Relaxed crystal structures

Zr2MnRu (Fm-3m), relaxed in r2SCAN:
{"group": "Fm-3m", "cell": {"a": 6.581}, "sites": [["Zr", "8c", 0.25, 0.25, 0.25], ["Mn", "4a", 0, 0, 0], ["Ru", "4b", 0.5, 0.5, 0.5]]}

Zr2FeZn (Fm-3m), relaxed in r2SCAN:
{"group": "Fm-3m", "cell": {"a": 6.566}, "sites": [["Zr", "8c", 0.25, 0.25, 0.25], ["Fe", "4a", 0, 0, 0], ["Zn", "4b", 0.5, 0.5, 0.5]]}

Zr2FeZn (Fm-3m), relaxed in PBEsol:
{"group": "Fm-3m", "cell": {"a": 6.442}, "sites": [["Zr", "8c", 0.25, 0.25, 0.25], ["Fe", "4a", 0, 0, 0], ["Zn", "4b", 0.5, 0.5, 0.5]]}

Zr2FePd (Fm-3m), relaxed in r2SCAN:
{"group": "Fm-3m", "cell": {"a": 6.573}, "sites": [["Zr", "8c", 0.25, 0.25, 0.25], ["Fe", "4a", 0, 0, 0], ["Pd", "4b", 0.5, 0.5, 0.5]]}

Zr2FeN (P63/mmc), relaxed in PBEsol:
{"group": "P6_3/mmc", "cell": {"a": 3.17, "c": 13.125}, "sites": [["Zr", "4f", "1/3", "2/3", 0.1027], ["Fe", "2d", "1/3", "2/3", 0.75], ["N", "2a", 0, 0, 0]]}

Zr2FeN (P63/mmc), relaxed in r2SCAN:
{"group": "P6_3/mmc", "cell": {"a": 3.22, "c": 13.521}, "sites": [["Zr", "4f", "1/3", "2/3", 0.0995], ["Fe", "2d", "1/3", "2/3", 0.75], ["N", "2a", 0, 0, 0]]}

Zr2FeN (P21/m), relaxed in r2SCAN:
{"group": "P2_1/m", "cell": {"a": 3.231, "b": 4.532, "c": 8.367, "beta": 98.03}, "sites": [["Zr", "2e", 0.1162, 0.25, 0.2022], ["Zr", "2e", 0.2823, 0.25, 0.5902], ["Fe", "2e", 0.5635, 0.25, 0.928], ["N", "2e", 0.7055, 0.25, 0.4001]]}

Zr2NiN (Cmcm), relaxed in r2SCAN:
{"group": "Cmcm", "cell": {"a": 3.251, "b": 15.863, "c": 4.492}, "sites": [["Zr", "4c", 0, 0.0892, 0.25], ["Zr", "4c", 0, 0.2947, 0.25], ["Ni", "4c", 0, 0.4612, 0.25], ["N", "4c", 0, 0.6962, 0.25]]}

Zr2FeNi (Pmma), relaxed in r2SCAN:
{"group": "Pmma", "cell": {"a": 4.013, "b": 3.334, "c": 10.169}, "sites": [["Zr", "2e", 0.25, 0, 0.3633], ["Zr", "2f", 0.25, 0.5, 0.853], ["Fe", "2e", 0.25, 0, 0.0747], ["Ni", "2f", 0.25, 0.5, 0.5797]]}

Zr2CoN (Cmcm), relaxed in r2SCAN:
{"group": "Cmcm", "cell": {"a": 3.235, "b": 15.797, "c": 4.535}, "sites": [["Zr", "4c", 0, 0.0887, 0.25], ["Zr", "4c", 0, 0.2967, 0.25], ["Co", "4c", 0, 0.4576, 0.25], ["N", "4c", 0, 0.6996, 0.25]]}

Zr2FePt (Pmma), relaxed in r2SCAN:
{"group": "Pmma", "cell": {"a": 4.168, "b": 3.427, "c": 10.344}, "sites": [["Zr", "2e", 0.25, 0, 0.3526], ["Zr", "2f", 0.25, 0.5, 0.8615], ["Fe", "2e", 0.25, 0, 0.0722], ["Pt", "2f", 0.25, 0.5, 0.592]]}
